Relaxed structures: P-6m2 TaN(10-10) on Fm-3m SrSe(100)

9 cells of TaN(10-10) on 4 of SrSe(100), with [1-210] along [011]; the film is strained by +2.3% and +0.6% in the plane and −0.4% along its normal. The learned potential PET-MAD placed the film on the substrate, for up to three pairs of terminations. DFT then relaxed up to 6 Å on each side of the interface, with the rest of the substrate held and the rest of the film rigid, and the same atoms of each slab alone.

The interface (45 N, 24 Se, 24 Sr and 45 Ta atoms), relaxed in r2SCAN+rVV10:
138
Lattice="8.8405 0 0 0 8.8405 0 0 0 43.2" pbc="T T F"
Se 0.001 0.004 6.996
Se 4.421 0.004 6.996
Se 0.001 4.425 6.996
Se 4.421 4.425 6.996
Sr 2.212 2.214 7.077
Sr 6.632 2.214 7.077
Sr 2.212 6.634 7.077
Sr 6.632 6.634 7.077
Sr 0.005 0.005 10.115
Sr 4.425 0.005 10.115
Se 2.211 2.214 10.14
Se 6.631 2.214 10.14
Sr 0.005 4.425 10.115
Sr 4.425 4.425 10.115
Se 2.211 6.634 10.14
Se 6.631 6.634 10.14
Se 0 0 13.251
Se 4.42 0 13.251
Sr 2.21 2.21 13.251
Sr 6.63 2.21 13.251
Se 0 4.42 13.251
Se 4.42 4.42 13.251
Sr 2.21 6.63 13.251
Sr 6.63 6.63 13.251
Sr 0 0 16.376
Sr 4.42 0 16.376
Se 2.21 2.21 16.376
Se 6.63 2.21 16.376
Sr 0 4.42 16.376
Sr 4.42 4.42 16.376
Se 2.21 6.63 16.376
Se 6.63 6.63 16.376
Se 4.429 0 19.503
Se 8.824 0.002 19.512
Sr 2.209 2.205 19.487
Sr 6.624 2.203 19.521
Se 4.431 4.41 19.511
Se 8.823 4.407 19.519
Sr 2.207 6.625 19.478
Sr 6.627 6.627 19.496
Se 2.213 2.197 22.548
Se 2.206 6.622 22.526
Sr 4.41 0.008 22.634
Sr 8.836 0.012 22.645
Sr 4.414 4.392 22.643
Se 6.619 6.628 22.614
Se 6.612 2.19 22.733
Sr 8.833 4.387 22.651
N 5.024 0.614 25.389
N 8.052 0.614 25.401
N 5.024 3.647 25.399
N 8.052 3.647 25.411
N 2.11 0.612 25.49
N 2.11 3.649 25.5
N 5.019 6.544 25.505
N 8.056 6.544 25.519
N 2.11 6.546 25.611
Ta 6.537 2.13 25.872
Ta 3.576 2.13 26.043
Ta 6.536 5.082 26.049
Ta 6.536 8.014 26.034
Ta 0.653 2.13 26.061
Ta 0.641 5.082 26.134
Ta 3.588 5.082 26.123
Ta 0.642 8.014 26.126
Ta 3.588 8.015 26.114
N 6.534 0.646 27.767
N 0.634 0.663 27.82
N 3.596 0.663 27.812
N 0.634 3.592 27.824
N 3.596 3.592 27.817
N 6.534 3.609 27.772
N 6.534 6.549 27.814
N 0.632 6.549 27.871
N 3.598 6.549 27.865
Ta 2.116 2.128 28.639
Ta 5.072 2.128 28.61
Ta 7.997 2.128 28.614
Ta 5.069 5.072 28.649
Ta 5.069 8.024 28.645
Ta 8 8.025 28.648
Ta 2.116 5.073 28.672
Ta 8 5.072 28.652
Ta 2.116 8.024 28.669
N 2.116 0.654 30.334
N 5.063 0.654 30.334
N 8.009 0.654 30.334
N 2.116 3.601 30.334
N 5.063 3.601 30.334
N 8.009 3.601 30.334
N 2.116 6.548 30.334
N 5.063 6.548 30.334
N 8.009 6.548 30.334
Ta 0.639 2.128 31.176
Ta 3.586 2.128 31.176
Ta 6.532 2.128 31.176
Ta 0.639 5.075 31.176
Ta 3.586 5.075 31.176
Ta 6.532 5.075 31.176
Ta 0.639 8.022 31.176
Ta 3.586 8.022 31.176
Ta 6.532 8.022 31.176
N 0.637 0.653 32.852
N 3.584 0.653 32.852
N 6.53 0.653 32.852
N 0.637 3.599 32.852
N 3.584 3.599 32.852
N 6.53 3.599 32.852
N 0.637 6.546 32.852
N 3.584 6.546 32.852
N 6.53 6.546 32.852
Ta 2.11 2.127 33.699
Ta 5.057 2.127 33.699
Ta 8.004 2.127 33.699
Ta 2.11 5.074 33.699
Ta 5.057 5.074 33.699
Ta 8.004 5.074 33.699
Ta 2.11 8.021 33.699
Ta 5.057 8.021 33.699
Ta 8.004 8.021 33.699
N 2.112 0.655 35.384
N 5.059 0.655 35.384
N 8.005 0.655 35.384
N 2.112 3.602 35.384
N 5.059 3.602 35.384
N 8.005 3.602 35.384
N 2.112 6.548 35.384
N 5.059 6.548 35.384
N 8.005 6.548 35.384
Ta 0.639 2.129 36.179
Ta 3.586 2.129 36.179
Ta 6.533 2.129 36.179
Ta 0.639 5.076 36.179
Ta 3.586 5.076 36.179
Ta 6.533 5.076 36.179
Ta 0.639 8.023 36.179
Ta 3.586 8.023 36.179
Ta 6.533 8.023 36.179

The strained slab of P-6m2 TaN(10-10) alone (45 N and 45 Ta atoms), relaxed in r2SCAN+rVV10:
90
Lattice="8.8405 0 0 0 8.8405 0 0 0 24" pbc="T T F"
N 2.11 0.651 6.657
N 5.057 0.651 6.657
N 8.004 0.651 6.657
N 2.11 3.598 6.657
N 5.057 3.598 6.657
N 8.004 3.598 6.657
N 2.11 6.545 6.657
N 5.057 6.545 6.657
N 8.004 6.545 6.656
Ta 0.637 2.126 7.244
Ta 3.584 2.126 7.244
Ta 6.531 2.126 7.244
Ta 0.637 5.073 7.244
Ta 3.584 5.072 7.244
Ta 6.531 5.073 7.244
Ta 0.637 8.019 7.244
Ta 3.584 8.02 7.244
Ta 6.531 8.019 7.244
N 0.637 0.651 9.003
N 3.584 0.651 9.003
N 6.531 0.651 9.003
N 0.637 3.598 9.003
N 3.584 3.598 9.003
N 6.531 3.598 9.003
N 0.637 6.545 9.003
N 3.584 6.545 9.003
N 6.531 6.545 9.003
Ta 2.111 2.125 9.831
Ta 5.058 2.125 9.831
Ta 8.004 2.125 9.831
Ta 2.111 5.072 9.831
Ta 5.058 5.071 9.831
Ta 8.004 5.072 9.831
Ta 2.111 8.018 9.831
Ta 5.058 8.018 9.831
Ta 8.004 8.018 9.831
N 2.112 0.651 11.52
N 5.058 0.651 11.52
N 8.005 0.651 11.52
N 2.112 3.598 11.52
N 5.058 3.598 11.52
N 8.005 3.598 11.52
N 2.112 6.545 11.52
N 5.058 6.545 11.52
N 8.005 6.545 11.52
Ta 0.635 2.125 12.362
Ta 3.582 2.125 12.362
Ta 6.528 2.125 12.362
Ta 0.635 5.072 12.362
Ta 3.582 5.072 12.362
Ta 6.528 5.072 12.362
Ta 0.635 8.018 12.362
Ta 3.582 8.018 12.362
Ta 6.528 8.018 12.362
N 0.633 0.649 14.037
N 3.58 0.649 14.037
N 6.526 0.649 14.037
N 0.633 3.596 14.037
N 3.58 3.596 14.037
N 6.526 3.596 14.037
N 0.633 6.543 14.037
N 3.58 6.543 14.037
N 6.526 6.543 14.037
Ta 2.106 2.124 14.885
Ta 5.053 2.124 14.885
Ta 8 2.124 14.885
Ta 2.106 5.071 14.885
Ta 5.053 5.071 14.885
Ta 8 5.071 14.885
Ta 2.106 8.017 14.885
Ta 5.053 8.017 14.885
Ta 8 8.017 14.885
N 2.108 0.651 16.57
N 5.055 0.651 16.57
N 8.001 0.651 16.57
N 2.108 3.598 16.57
N 5.055 3.598 16.57
N 8.001 3.598 16.57
N 2.108 6.545 16.57
N 5.055 6.545 16.57
N 8.001 6.545 16.57
Ta 0.635 2.125 17.364
Ta 3.582 2.125 17.364
Ta 6.529 2.125 17.364
Ta 0.635 5.072 17.364
Ta 3.582 5.072 17.364
Ta 6.529 5.072 17.364
Ta 0.635 8.019 17.364
Ta 3.582 8.019 17.364
Ta 6.529 8.019 17.364
